Relaxed structures: Fm-3m Cs2ZrCl6(111) on I-42m Cu2WS4(001)

3 cells of Cs2ZrCl6(111) on 5 of Cu2WS4(001), with [10-1] along [110]; the film is strained by +4.6% and +0.7% in the plane and −1.2% along its normal. The learned potential PET-MAD placed the film on the substrate, for up to three pairs of terminations. DFT then relaxed up to 6 Å on each side of the interface, with the rest of the substrate held and the rest of the film rigid, and the same atoms of each slab alone.

The interface (72 Cl, 24 Cs, 40 Cu, 80 S, 20 W and 12 Zr atoms), relaxed in r2SCAN+rVV10:
248
Lattice="5.3975 5.3975 0 -16.1924 10.7949 0 0 0 56" pbc="T T F"
S 1.407 1.408 7.189
S -1.409 3.987 7.189
S 3.988 3.987 7.189
S -9.388 6.806 7.189
S -3.991 6.806 7.189
S 1.407 6.806 7.189
S -12.204 9.384 7.189
S -6.807 9.384 7.189
S -1.409 9.384 7.189
S -9.388 12.203 7.189
W -2.7 2.698 8.476
Cu 0 2.694 8.492
W 2.698 2.698 8.476
Cu -2.701 5.398 8.488
Cu 2.697 5.398 8.488
Cu -10.795 8.092 8.492
W -8.097 8.096 8.476
Cu -5.397 8.092 8.492
W -2.7 8.096 8.476
Cu 0 8.092 8.492
Cu -13.496 10.795 8.488
Cu -8.098 10.795 8.488
Cu -2.701 10.795 8.488
Cu -10.795 13.489 8.492
W -8.097 13.493 8.476
S -1.416 1.41 9.775
S -3.988 3.984 9.775
S 1.409 3.984 9.775
S -6.813 6.808 9.775
S -1.416 6.808 9.775
S -9.386 9.381 9.775
S -3.988 9.381 9.775
S -12.211 12.205 9.775
S -6.813 12.205 9.775
S -9.386 14.779 9.775
S 1.288 1.288 12.307
S -1.288 4.109 12.307
S 4.109 4.109 12.307
S -9.507 6.686 12.307
S -4.11 6.686 12.307
S 1.288 6.686 12.307
S -12.083 9.507 12.307
S -6.686 9.507 12.307
S -1.288 9.507 12.307
S -9.507 12.083 12.307
W 0 0 13.595
Cu 0 2.699 13.595
Cu -8.096 5.397 13.595
W -5.397 5.397 13.595
Cu -2.699 5.397 13.595
W 0 5.397 13.595
Cu 2.699 5.397 13.595
Cu -10.795 8.096 13.595
Cu -5.397 8.096 13.595
Cu 0 8.096 13.595
Cu -13.494 10.795 13.595
W -10.795 10.795 13.595
Cu -8.096 10.795 13.595
W -5.397 10.795 13.595
Cu -10.795 13.494 13.595
S -1.288 1.288 14.884
S -4.11 4.109 14.884
S 1.288 4.109 14.884
S -6.686 6.686 14.884
S -1.288 6.685 14.884
S -9.507 9.507 14.884
S -4.11 9.507 14.884
S -12.083 12.083 14.884
S -6.686 12.083 14.884
S -9.507 14.904 14.884
S 1.411 1.411 17.359
S -1.411 3.987 17.359
S 3.987 3.987 17.359
S -9.384 6.808 17.359
S -3.987 6.808 17.359
S 1.411 6.808 17.359
S -12.206 9.384 17.359
S -6.808 9.384 17.359
S -1.411 9.384 17.359
S -9.384 12.206 17.359
W -2.699 2.699 18.648
Cu 0 2.699 18.648
W 2.699 2.699 18.648
Cu -8.096 5.397 18.648
Cu -2.699 5.397 18.648
Cu 2.699 5.397 18.648
Cu -10.795 8.096 18.648
W -8.096 8.096 18.648
Cu -5.397 8.096 18.648
W -2.699 8.096 18.648
Cu 0 8.096 18.648
Cu -13.494 10.795 18.648
Cu -8.096 10.795 18.648
Cu -10.795 13.494 18.648
W -8.096 13.494 18.648
S -1.411 1.411 19.936
S -3.987 3.987 19.936
S 1.411 3.987 19.936
S -6.808 6.808 19.936
S -1.411 6.808 19.936
S -9.384 9.384 19.936
S -3.987 9.384 19.936
S -12.206 12.206 19.936
S -6.808 12.206 19.936
S -9.384 14.782 19.936
S 1.287 1.295 22.439
S -1.269 4.097 22.44
S 4.097 4.126 22.437
S -4.122 6.69 22.441
S 1.297 6.679 22.442
S -1.292 9.52 22.442
S -9.503 6.682 22.481
S -12.054 9.485 22.454
S -6.68 9.514 22.483
S -9.486 12.064 22.451
W 0.002 0.002 23.732
W -5.393 5.395 23.741
Cu -2.696 5.394 23.697
W 0 5.4 23.737
Cu -0.008 8.095 23.705
Cu -13.489 10.777 23.697
W -10.784 10.789 23.746
Cu -10.794 13.492 23.689
Cu 0.017 2.703 23.757
Cu -8.086 5.397 23.758
Cu 2.7 5.405 23.759
Cu -10.777 8.092 23.781
Cu -5.399 8.089 23.756
Cu -8.085 10.798 23.78
W -5.385 10.79 23.776
S -1.269 1.286 25.042
S -4.088 4.085 24.993
S -1.309 6.697 24.993
S -4.081 9.48 25.041
S -12.107 12.102 24.983
S -9.498 14.885 24.987
S 1.278 4.134 25.059
S -6.664 6.667 25.056
S -9.508 9.525 25.065
S -6.664 12.077 25.082
Cl -3.825 7.116 28.12
Cl -1.349 9.641 28.113
Cl 0.437 2.447 28.246
Cl -7.684 8.098 28.165
Cl -8.637 11.505 28.213
Cl 3.335 5.315 28.281
Cl -0.374 6.221 28.279
Cl -11.127 8.974 28.252
Cs -4.959 10.775 28.323
Cs -3.07 3.505 28.397
Cl -9.411 15.233 28.361
Cs -12.135 12.552 28.513
Zr -1.887 7.7 29.542
Zr -9.117 9.51 29.591
Zr -0.098 0.497 29.667
Cl -2.434 5.775 31.039
Cs -6.057 6.477 31.036
Cl -9.598 7.543 31.04
Cl 0.03 8.271 31.038
Cl -3.331 9.125 30.977
Cl -7.144 10.031 31.022
Cl -1.528 1.93 31.106
Cs 1.117 4.683 31.116
Cl -10.507 10.902 31.11
Cl -14.358 11.851 31.139
Cs -7.862 13.65 31.123
Cl -11.422 14.757 31.15
Cs -0.07 0.481 34.089
Cl 2.567 3.24 34.106
Cl -0.824 4.13 34.112
Cl -4.63 5.039 34.106
Cl -8.021 5.929 34.112
Cl 1.684 6.624 34.11
Cs -1.869 7.678 34.089
Cl -5.512 8.423 34.11
Cs -9.066 9.477 34.089
Cl -12.709 10.222 34.11
Cl -6.429 12.236 34.106
Cl -9.82 13.125 34.112
Zr 1.139 4.666 35.531
Zr -6.058 6.465 35.531
Zr -7.857 13.662 35.531
Cl 0.597 2.711 36.955
Cs -3.051 3.455 36.975
Cl -6.599 4.51 36.955
Cl 3.102 5.204 36.951
Cl -0.291 6.089 36.958
Cl -4.095 7.003 36.951
Cl -7.488 7.888 36.958
Cl -11.291 8.802 36.951
Cs -4.85 10.652 36.975
Cl -8.399 11.706 36.955
Cs -12.046 12.451 36.975
Cl -9.287 15.085 36.958
Cl -1.631 2.04 39.991
Cs 1.129 4.679 39.974
Cl -2.514 5.424 39.995
Cs -6.067 6.478 39.974
Cl -9.71 7.223 39.995
Cl 0.375 8.328 39.996
Cl -3.43 9.237 39.991
Cl -6.821 10.127 39.996
Cl -10.627 11.036 39.991
Cl -14.018 11.926 39.996
Cs -7.867 13.675 39.974
Cl -11.509 14.42 39.995
Zr -3.059 3.467 41.415
Zr -4.858 10.663 41.415
Zr -12.055 12.463 41.415
Cl 2.707 3.09 42.843
Cl -1.096 4.004 42.835
Cl -4.489 4.889 42.843
Cl -8.293 5.803 42.835
Cl 1.797 6.909 42.839
Cl -5.4 8.708 42.839
Cl -12.597 10.507 42.839
Cl -6.288 12.086 42.843
Cl -10.092 13 42.835
Cs -0.052 0.456 42.859
Cs -1.851 7.653 42.859
Cs -9.048 9.452 42.859
Cl 0.495 2.386 45.927
Cs -3.044 3.466 45.872
Cl 3.42 5.313 45.928
Cl -0.421 6.222 45.91
Cl -3.777 7.112 45.928
Cl -7.617 8.022 45.91
Cl -10.973 8.911 45.928
Cl -1.304 9.582 45.927
Cs -4.843 10.662 45.872
Cl -8.501 11.382 45.927
Cs -12.04 12.462 45.872
Cl -9.417 15.218 45.91
Zr -0.029 0.44 47.386
Zr -1.828 7.636 47.386
Zr -9.024 9.436 47.386
Cs 1.2 4.613 48.623
Cs -5.996 6.412 48.623
Cs -7.796 13.608 48.623
Cl -1.468 1.877 48.77
Cl -2.353 5.656 48.765
Cl -9.549 7.455 48.765
Cl 0.152 8.162 48.761
Cl -3.267 9.073 48.77
Cl -7.044 9.962 48.761
Cl -10.464 10.872 48.77
Cl -14.241 11.761 48.761
Cl -11.348 14.652 48.765

The strained slab of Fm-3m Cs2ZrCl6(111) alone (72 Cl, 24 Cs and 12 Zr atoms), relaxed in r2SCAN+rVV10:
108
Lattice="5.3975 5.3975 0 -16.1924 10.7949 0 0 0 33.6" pbc="T T F"
Cl 0.434 2.489 6.538
Cl 3.32 5.364 6.535
Cl -0.452 6.262 6.528
Cl -3.878 7.166 6.541
Cl -7.646 8.055 6.525
Cl -11.072 8.96 6.541
Cl -1.365 9.686 6.542
Cl -8.558 11.48 6.539
Cl -9.445 15.257 6.524
Cs -3.115 3.532 6.671
Cs -4.912 10.727 6.668
Cs -12.111 12.522 6.669
Zr -0.093 0.501 7.906
Zr -1.893 7.699 7.91
Zr -9.085 9.493 7.908
Cl -1.511 1.913 9.381
Cs 1.131 4.673 9.405
Cl -2.41 5.744 9.37
Cs -6.058 6.469 9.408
Cl -9.603 7.539 9.369
Cl 0.06 8.223 9.371
Cl -3.31 9.11 9.386
Cl -7.131 10.017 9.367
Cl -10.501 10.906 9.384
Cl -14.333 11.819 9.367
Cs -7.862 13.662 9.405
Cl -11.407 14.738 9.366
Cs -0.059 0.468 12.415
Cl 2.579 3.226 12.432
Cl -0.813 4.116 12.438
Cl -4.618 5.026 12.432
Cl -8.009 5.915 12.438
Cl 1.696 6.61 12.437
Cs -1.858 7.664 12.415
Cl -5.5 8.41 12.437
Cs -9.055 9.463 12.415
Cl -12.697 10.209 12.437
Cl -6.417 12.222 12.432
Cl -9.808 13.112 12.438
Zr 1.151 4.653 13.857
Zr -6.046 6.452 13.857
Zr -7.845 13.649 13.857
Cl 0.609 2.697 15.281
Cs -3.039 3.442 15.301
Cl -6.588 4.496 15.281
Cl 3.113 5.19 15.277
Cl -0.28 6.076 15.284
Cl -4.083 6.989 15.277
Cl -7.476 7.875 15.284
Cl -11.28 8.789 15.277
Cs -4.838 10.638 15.301
Cl -8.387 11.693 15.281
Cs -12.035 12.438 15.301
Cl -9.275 15.071 15.284
Cl -1.619 2.027 18.317
Cs 1.141 4.666 18.3
Cl -2.502 5.411 18.321
Cs -6.056 6.465 18.3
Cl -9.698 7.21 18.321
Cl 0.387 8.314 18.322
Cl -3.419 9.224 18.317
Cl -6.81 10.113 18.322
Cl -10.615 11.023 18.317
Cl -14.007 11.913 18.322
Cs -7.855 13.661 18.3
Cl -11.498 14.407 18.321
Zr -3.047 3.453 19.741
Zr -4.847 10.65 19.741
Zr -12.043 12.449 19.741
Cs -0.04 0.443 21.185
Cl 2.719 3.077 21.169
Cl -1.085 3.991 21.161
Cl -4.478 4.876 21.169
Cl -8.281 5.79 21.161
Cl 1.808 6.895 21.165
Cs -1.84 7.64 21.185
Cl -5.388 8.694 21.165
Cs -9.036 9.439 21.185
Cl -12.585 10.494 21.165
Cl -6.277 12.073 21.169
Cl -10.08 12.987 21.161
Cs -3.033 3.453 24.198
Cl -0.409 6.209 24.236
Cl -7.606 8.008 24.236
Cs -4.832 10.649 24.198
Cs -12.028 12.448 24.198
Cl -9.405 15.205 24.236
Cl 0.507 2.372 24.253
Cl 3.432 5.299 24.254
Cl -3.765 7.098 24.254
Cl -10.962 8.898 24.254
Cl -1.293 9.569 24.253
Cl -8.489 11.368 24.253
Zr -0.017 0.427 25.712
Zr -1.816 7.623 25.712
Zr -9.013 9.422 25.712
Cs 1.212 4.599 26.949
Cs -5.985 6.399 26.949
Cs -7.784 13.595 26.949
Cl -1.456 1.863 27.097
Cl -2.341 5.642 27.091
Cl -9.538 7.442 27.091
Cl 0.164 8.149 27.087
Cl -3.256 9.06 27.097
Cl -7.033 9.948 27.087
Cl -10.452 10.859 27.097
Cl -14.229 11.747 27.087
Cl -11.337 14.638 27.091
